Relaxed point defects in WTa4C4 (P4/nmm)

Each is one defect in a periodic cell, named by the atoms that it adds and removes. Nearby atoms may have rearranged, and its site needn't be the most stable one. Unless it was free, the lattice is the bulk crystal's, which may come from another functional.

O in place of one C atom (C63OTa64W16), relaxed in r2SCAN:
144
Lattice="6.318 6.318 0 -6.318 6.318 0 0 0 21.107" pbc="T T T"
W 0.79 0.79 0.7
W -2.369 3.949 0.71
W 3.949 3.949 0.71
W 0.79 3.95 0.713
W -2.368 7.108 0.713
W 0.79 7.108 0.714
W 3.947 7.108 0.713
W 0.79 10.265 0.713
Ta -0.78 2.359 2.709
Ta 2.359 2.359 2.709
Ta -3.959 5.538 2.709
Ta -0.793 5.525 2.722
Ta 2.372 5.525 2.722
Ta 5.538 5.538 2.709
Ta -0.793 8.69 2.722
Ta 2.372 8.69 2.722
C 0.79 0.79 2.821
C -2.369 3.949 2.806
C 0.79 3.948 2.801
C 3.949 3.949 2.806
C -2.37 7.108 2.801
C 0.79 7.108 2.808
C 3.95 7.108 2.801
C 0.79 10.268 2.801
Ta -2.369 3.949 4.949
Ta 3.949 3.949 4.949
Ta 0.79 3.95 4.937
Ta -2.368 7.108 4.937
Ta 3.947 7.108 4.937
Ta 0.79 10.265 4.937
Ta 0.79 0.79 5.009
C -0.794 2.374 4.961
C 2.374 2.374 4.961
C -3.944 5.524 4.961
C -0.795 5.523 4.965
C 2.374 5.523 4.965
C 5.524 5.524 4.961
Ta 0.79 7.108 4.953
C -0.795 8.692 4.965
C 2.374 8.692 4.965
C 0.79 0.79 7.161
Ta -0.765 2.344 7.224
Ta 2.344 2.344 7.224
C -2.369 3.949 7.203
C 3.949 3.949 7.203
C 0.79 3.953 7.195
Ta -3.974 5.553 7.224
Ta -0.752 5.566 7.237
Ta 2.331 5.566 7.237
Ta 5.553 5.553 7.224
C -2.365 7.108 7.195
C 0.79 7.108 7.188
C 3.945 7.108 7.195
Ta -0.752 8.649 7.237
Ta 2.331 8.649 7.237
C 0.79 10.263 7.195
Ta 0.79 0.79 9.262
Ta -2.369 3.949 9.409
Ta 3.949 3.949 9.409
C -0.795 5.523 9.433
C 2.375 5.523 9.433
Ta 0.79 7.108 9.42
C -0.795 8.693 9.433
C 2.375 8.693 9.433
C -0.786 2.365 9.453
C 2.365 2.365 9.453
Ta 0.79 3.895 9.471
C -3.953 5.532 9.453
C 5.532 5.532 9.453
Ta -2.423 7.108 9.471
Ta 4.002 7.108 9.471
Ta 0.79 10.32 9.471
O 0.79 0.79 11.694
Ta -0.91 2.49 11.673
Ta 2.49 2.49 11.673
C -2.369 3.949 11.651
C 0.79 3.937 11.675
C 3.949 3.949 11.651
Ta -3.828 5.408 11.673
Ta 5.408 5.408 11.673
Ta -0.783 5.535 11.663
Ta 2.362 5.535 11.663
C -2.381 7.108 11.675
C 0.79 7.108 11.675
C 3.961 7.108 11.675
Ta -0.783 8.68 11.663
Ta 2.362 8.68 11.663
C 0.79 10.279 11.675
C -0.778 2.358 13.912
C 2.358 2.358 13.912
Ta -2.369 3.949 13.872
Ta 0.79 3.892 13.862
Ta 3.949 3.949 13.872
C -3.96 5.54 13.912
C -0.779 5.539 13.911
C 2.359 5.539 13.911
C 5.54 5.54 13.912
Ta -2.426 7.108 13.862
Ta 0.79 7.108 13.896
Ta 4.005 7.108 13.862
C -0.779 8.677 13.911
C 2.359 8.677 13.911
Ta 0.79 10.323 13.862
Ta 0.79 0.79 14.046
C 0.79 0.79 16.137
C 0.79 3.946 16.139
C -2.372 7.108 16.139
C 0.79 7.108 16.14
C 3.951 7.108 16.139
C 0.79 10.269 16.139
Ta -0.834 2.414 16.168
Ta 2.414 2.414 16.168
C -2.369 3.949 16.152
C 3.949 3.949 16.152
Ta -3.904 5.484 16.168
Ta -0.802 5.516 16.155
Ta 2.381 5.516 16.155
Ta 5.484 5.484 16.168
Ta -0.802 8.699 16.155
Ta 2.381 8.699 16.155
C -0.791 2.371 18.302
C 2.371 2.371 18.302
C -3.947 5.527 18.302
C -0.788 5.53 18.301
C 2.368 5.53 18.301
C 5.527 5.527 18.302
C -0.788 8.686 18.301
C 2.368 8.686 18.301
Ta 0.79 0.79 18.353
Ta -2.369 3.949 18.407
Ta 3.949 3.949 18.407
Ta 0.79 3.952 18.386
Ta -2.366 7.108 18.386
Ta 0.79 7.108 18.376
Ta 3.946 7.108 18.386
Ta 0.79 10.264 18.386
W -0.787 2.367 20.392
W 2.367 2.367 20.392
W -3.951 5.531 20.392
W -0.788 5.53 20.396
W 2.368 5.53 20.396
W 5.531 5.531 20.392
W -0.788 8.686 20.396
W 2.368 8.686 20.396
